Relaxed structures: P63/mmc MnAs(10-10) on Pn-3m SiC2N4(110)

3 cells of MnAs(10-10) on 1 of SiC2N4(110), with [1-21-3] along [001]; the film is strained by +2.6% and −4.7% in the plane and +1.1% along its normal. The learned potential PET-MAD placed the film on the substrate, for up to three pairs of terminations. DFT then relaxed up to 6 Å on each side of the interface, with the rest of the substrate held and the rest of the film rigid, and the same atoms of each slab alone.

The interface (24 As, 16 C, 24 Mn, 32 N and 8 Si atoms), relaxed in r2SCAN+rVV10:
104
Lattice="6.6394 0 0 0 9.3895 0 0 0 44.8" pbc="T T F"
N 1.835 4.974 6.788
C 1.459 5.056 7.905
N 1.134 5.14 9.13
N 4.663 1.501 10.011
C 5.068 2.673 10.127
N 5.458 6.465 10.15
N 5.552 3.739 10.198
Si 6.593 5.148 10.233
C 4.734 7.362 10.364
N 3.877 8.237 10.608
Si 3.689 0.442 10.762
N 2.428 1.002 11.663
N 0.525 5.235 11.824
C 1.696 0.453 12.487
C 1.457 4.982 12.55
N 0.966 0 13.296
N 2.354 4.695 13.296
Si 0 0 14.662
N 5.674 1.366 14.662
C 4.98 2.347 14.662
N 4.286 3.329 14.662
Si 3.32 4.695 14.662
N 4.286 6.061 14.662
C 4.98 7.042 14.662
N 5.674 8.024 14.662
N 0.966 0 16.028
N 2.354 4.695 16.028
C 1.66 0 17.009
C 1.66 4.695 17.009
N 2.354 0 17.99
N 0.966 4.695 17.99
Si 3.32 0 19.356
N 4.286 1.366 19.356
C 4.98 2.347 19.356
N 5.674 3.329 19.356
Si 0 4.695 19.356
N 5.674 6.061 19.356
C 4.98 7.042 19.356
N 4.286 8.024 19.356
N 2.283 0.06 20.685
N 0.968 4.702 20.737
C 1.104 9.281 20.893
N 6.559 9.144 21.117
C 1.434 4.402 21.809
N 5.005 7.241 22.434
Si 5.918 8.654 22.628
N 1.881 4.118 22.895
C 4.721 6.163 22.897
N 4.907 0.483 23.188
N 4.459 5.046 23.285
C 4.372 1.491 23.559
N 0.652 8.381 23.555
Si 3.23 4.057 23.94
N 3.793 2.46 23.994
C 1.167 8.159 24.629
N 1.702 7.974 25.696
As 2.751 4.686 26.141
As 0.486 1.719 26.209
As 5.009 7.902 26.245
Mn 2.769 7.159 27.151
Mn 5.005 0.802 27.307
Mn 2.706 2.37 27.278
Mn 0.555 3.968 27.299
Mn 4.952 5.59 27.278
Mn 0.574 8.744 27.273
As 4.974 3.183 28.233
As 2.788 0.09 28.329
As 0.517 6.347 28.296
As 3.811 6.382 29.413
As 6.123 0.058 29.459
As 1.648 3.199 29.472
Mn 1.666 0.873 30.508
Mn 6.068 2.428 30.468
Mn 3.868 4.004 30.455
Mn 1.639 5.557 30.491
Mn 6.063 7.099 30.474
Mn 3.877 8.703 30.499
As 3.863 1.647 31.558
As 6.076 4.777 31.558
As 1.65 7.907 31.558
As 0.543 1.647 32.649
As 2.756 4.777 32.649
As 4.97 7.907 32.649
Mn 4.97 0.865 33.74
Mn 2.756 2.43 33.74
Mn 0.543 3.995 33.74
Mn 4.97 5.559 33.74
Mn 2.756 7.124 33.74
Mn 0.543 8.689 33.74
As 2.756 0.082 34.83
As 4.97 3.212 34.83
As 0.543 6.342 34.83
As 6.076 0.082 35.921
As 1.65 3.212 35.921
As 3.863 6.342 35.921
Mn 1.65 0.865 37.012
Mn 6.076 2.43 37.012
Mn 3.863 3.995 37.012
Mn 1.65 5.559 37.012
Mn 6.076 7.124 37.012
Mn 3.863 8.689 37.012
As 3.863 1.647 38.102
As 6.076 4.777 38.102
As 1.65 7.907 38.102

The strained slab of P63/mmc MnAs(10-10) alone (24 As and 24 Mn atoms), relaxed in r2SCAN+rVV10:
48
Lattice="6.6394 0 0 0 9.3895 0 0 0 25.6" pbc="T T F"
As 0.593 1.717 6.918
As 2.806 4.847 6.918
As 5.019 7.976 6.918
Mn 5.055 0.906 7.989
Mn 2.769 2.529 7.992
Mn 0.629 4.036 7.989
Mn 4.982 5.658 7.992
Mn 2.842 7.166 7.989
Mn 0.556 8.788 7.992
As 2.806 0.152 8.938
As 5.019 3.282 8.938
As 0.593 6.412 8.938
As 6.124 0.153 10.183
As 1.698 3.283 10.183
As 3.911 6.412 10.183
Mn 1.705 0.929 11.171
Mn 6.118 2.506 11.172
Mn 3.918 4.059 11.171
Mn 1.692 5.635 11.172
Mn 6.131 7.189 11.171
Mn 3.905 8.765 11.172
As 3.912 1.717 12.255
As 6.125 4.847 12.255
As 1.698 7.977 12.255
As 0.592 1.717 13.345
As 2.805 4.847 13.345
As 5.018 7.977 13.345
Mn 5.018 0.935 14.436
Mn 2.805 2.5 14.436
Mn 0.592 4.065 14.436
Mn 5.018 5.63 14.436
Mn 2.805 7.194 14.436
Mn 0.592 8.759 14.436
As 2.805 0.152 15.527
As 5.018 3.282 15.527
As 0.592 6.412 15.527
As 6.125 0.152 16.617
As 1.698 3.282 16.617
As 3.912 6.412 16.617
Mn 1.698 0.935 17.708
Mn 6.125 2.5 17.708
Mn 3.912 4.065 17.708
Mn 1.698 5.63 17.708
Mn 6.125 7.194 17.708
Mn 3.912 8.759 17.708
As 3.912 1.717 18.799
As 6.125 4.847 18.799
As 1.698 7.977 18.799
